Relaxed structures: Pmmn Cu3Sn(100) on Pm-3m VRh3(111)

2 cells of Cu3Sn(100) on 2 of VRh3(111), with [010] along [10-1]; the film is strained by −2.4% and −2.9% in the plane and +3.1% along its normal. The learned potential PET-MAD placed the film on the substrate, for up to three pairs of terminations. DFT then relaxed up to 6 Å on each side of the interface, with the rest of the substrate held and the rest of the film rigid, and the same atoms of each slab alone.

The interface (36 Cu, 36 Rh, 12 Sn and 12 V atoms), relaxed in r2SCAN+rVV10:
96
Lattice="5.3306 0 0 0 9.2328 0 0 0 38.4" pbc="T T F"
Rh 0.001 1.569 7.101
Rh 1.304 3.842 7.1
Rh 4.012 3.835 7.099
Rh 2.666 6.186 7.101
Rh 1.347 8.451 7.099
Rh 3.969 8.459 7.1
V 2.668 1.541 7.258
V 0.003 6.157 7.258
V 5.323 3.082 9.122
V 2.657 7.698 9.122
Rh 1.324 0.768 9.257
Rh 4 0.769 9.257
Rh 2.662 3.086 9.257
Rh 1.335 5.385 9.257
Rh 3.989 5.384 9.257
Rh 5.327 7.703 9.257
Rh 2.666 0.004 11.42
Rh 1.334 2.305 11.42
Rh 3.993 2.308 11.421
Rh 0 4.62 11.42
Rh 1.328 6.925 11.421
Rh 3.999 6.921 11.42
V 0.005 0.003 11.478
V 2.671 4.619 11.478
V 2.665 1.535 13.502
V 0 6.155 13.498
Rh 5.329 1.54 13.588
Rh 1.332 3.847 13.587
Rh 3.998 3.848 13.588
Rh 2.664 6.155 13.586
Rh 1.331 8.464 13.588
Rh 3.999 8.464 13.588
Rh 1.331 0.766 15.763
Rh 4 0.766 15.763
Rh 2.665 3.082 15.764
Rh 1.332 5.384 15.757
Rh 3.999 5.384 15.757
Rh 0 7.7 15.76
V 0.001 3.087 15.896
V 2.667 7.705 15.903
V 0.001 0.003 17.797
V 2.666 4.655 17.767
Rh 2.666 0.015 17.938
Rh 1.321 2.304 17.919
Rh 4.011 2.305 17.919
Rh 0.001 4.606 17.934
Rh 1.323 6.915 17.926
Rh 4.008 6.914 17.926
Cu 1.265 0.755 20.095
Cu 4.067 0.755 20.095
Cu 0 2.996 20.108
Sn 2.666 3.057 20.149
Cu 1.298 5.361 20.098
Cu 4.034 5.36 20.098
Cu 0.001 7.633 20.102
Sn 2.666 7.676 20.127
Cu 2.666 0.069 22.323
Cu 1.344 2.255 22.345
Cu 3.989 2.255 22.344
Sn 0.001 4.578 22.315
Cu 2.666 4.69 22.307
Cu 1.348 6.872 22.331
Cu 3.984 6.872 22.332
Sn 0.001 9.196 22.299
Cu 1.328 0.773 24.523
Cu 4.005 0.773 24.523
Cu 0.001 2.952 24.537
Cu 1.329 5.392 24.525
Cu 4.004 5.392 24.525
Cu 0.001 7.568 24.518
Sn 2.666 3.082 24.55
Sn 2.666 7.694 24.555
Sn 0.002 4.568 26.729
Sn 0.002 9.184 26.729
Cu 2.667 0.079 26.768
Cu 1.336 2.249 26.751
Cu 3.995 2.248 26.752
Cu 2.667 4.696 26.768
Cu 1.336 6.865 26.751
Cu 3.995 6.865 26.752
Cu 0.001 3.002 28.943
Sn 2.667 3.045 28.93
Cu 0.001 7.619 28.943
Sn 2.667 7.662 28.93
Cu 1.281 0.747 28.953
Cu 4.053 0.748 28.953
Cu 1.281 5.363 28.953
Cu 4.053 5.364 28.953
Cu 2.666 0.049 31.067
Cu 1.326 2.262 31.068
Cu 4.007 2.264 31.067
Cu 2.666 4.665 31.067
Cu 1.326 6.879 31.068
Cu 4.007 6.88 31.067
Sn 5.33 4.581 31.41
Sn 5.33 9.197 31.41

The strained slab of Pmmn Cu3Sn(100) alone (36 Cu and 12 Sn atoms), relaxed in r2SCAN+rVV10:
48
Lattice="5.3306 0 0 0 9.2328 0 0 0 25.6" pbc="T T F"
Sn 2.666 3.053 7.006
Sn 2.666 7.67 7.006
Cu 1.326 0.758 7.314
Cu 4.006 0.759 7.314
Cu 0 2.969 7.318
Cu 1.326 5.375 7.314
Cu 4.006 5.375 7.314
Cu 0 7.585 7.318
Cu 2.666 0.026 9.448
Cu 2.666 4.642 9.448
Cu 1.392 2.277 9.456
Cu 3.94 2.277 9.456
Sn 0 4.587 9.456
Cu 1.392 6.893 9.456
Cu 3.94 6.893 9.456
Sn 0 9.203 9.456
Cu 1.328 0.778 11.663
Cu 4.004 0.778 11.664
Cu 0 2.952 11.661
Sn 2.666 3.085 11.698
Cu 1.328 5.395 11.663
Cu 4.004 5.395 11.664
Cu 0 7.568 11.661
Sn 2.666 7.701 11.698
Cu 2.666 0.083 13.913
Cu 1.335 2.253 13.896
Cu 3.994 2.252 13.896
Sn 0.001 4.572 13.874
Cu 2.666 4.7 13.913
Cu 1.335 6.869 13.896
Cu 3.994 6.869 13.896
Sn 0.001 9.188 13.874
Cu 1.28 0.751 16.097
Cu 4.052 0.752 16.097
Cu 0 3.006 16.087
Sn 2.666 3.049 16.074
Cu 1.28 5.367 16.097
Cu 4.052 5.369 16.097
Cu 0 7.623 16.087
Sn 2.666 7.666 16.074
Cu 2.666 0.053 18.211
Cu 1.325 2.266 18.212
Cu 4.007 2.268 18.212
Cu 2.666 4.67 18.211
Cu 1.325 6.883 18.212
Cu 4.007 6.884 18.212
Sn 5.329 4.585 18.554
Sn 5.329 9.202 18.554
